Relaxed structures: Mg4VN4

Biaxial strain was applied to Mg4VN4 in the (110) plane. Positive strain is tensile. Indices refer to the conventional cell of the ordered crystal (P-43m). The atoms and the rest of the lattice relaxed, so that the only stress is the imposed one.

Mg4VN4 (P-43m), -2.4% biaxial strain in the (110) plane, spin-polarized, relaxed in PBEsol (VASP):
{"group": "Cmm2", "cell": {"a": 6.593, "b": 6.875, "c": 4.662}, "sites": [["Mg", "2a", 0, 0, 0.0075], ["Mg", "2a", 0, 0, 0.5027], ["Mg", "4c", 0.25, 0.25, 0.9922], ["N", "4d", 0.2396, 0.5, 0.7428], ["N", "4e", 0, 0.2577, 0.2618], ["V", "2b", 0, 0.5, 0.4962]]}

Mg4VN4 (P-43m), -1.2% biaxial strain in the (110) plane, spin-polarized, relaxed in PBEsol (VASP):
{"group": "Cmm2", "cell": {"a": 6.674, "b": 6.813, "c": 4.719}, "sites": [["Mg", "2a", 0, 0, 0.0037], ["Mg", "2a", 0, 0, 0.5013], ["Mg", "4c", 0.25, 0.25, 0.9963], ["N", "4d", 0.2403, 0.5, 0.7417], ["N", "4e", 0, 0.2584, 0.2603], ["V", "2b", 0, 0.5, 0.4984]]}

Mg4VN4 (P-43m), +1.2% biaxial strain in the (110) plane, spin-polarized, relaxed in PBEsol (VASP):
{"group": "Cmm2", "cell": {"a": 6.701, "b": 6.836, "c": 4.834}, "sites": [["Mg", "2a", 0, 0, 0.0035], ["Mg", "2a", 0, 0, 0.5011], ["Mg", "4c", 0.25, 0.25, 0.9968], ["N", "4d", 0.2402, 0.5, 0.7419], ["N", "4e", 0, 0.2585, 0.2595], ["V", "2b", 0, 0.5, 0.499]]}

Mg4VN4 (P-43m), +2.4% biaxial strain in the (110) plane, spin-polarized, relaxed in PBEsol (VASP):
{"group": "Cmm2", "cell": {"a": 6.65, "b": 6.917, "c": 4.891}, "sites": [["Mg", "2a", 0, 0, 0.0068], ["Mg", "2a", 0, 0, 0.502], ["Mg", "4c", 0.25, 0.25, 0.9941], ["N", "4d", 0.2392, 0.5, 0.7424], ["N", "4e", 0, 0.2575, 0.2595], ["V", "2b", 0, 0.5, 0.4992]]}

Mg4VN4 (P-43m), +2.4% biaxial strain in the (110) plane, other dimensions held, spin-polarized, relaxed in PBEsol (VASP):
{"group": "Cmm2", "cell": {"a": 6.755, "b": 6.917, "c": 4.891}, "sites": [["Mg", "2a", 0, 0, 0.0037], ["Mg", "2a", 0, 0, 0.501], ["Mg", "4c", 0.25, 0.25, 0.9969], ["N", "4d", 0.2398, 0.5, 0.7417], ["N", "4e", 0, 0.2578, 0.2591], ["V", "2b", 0, 0.5, 0.5]]}
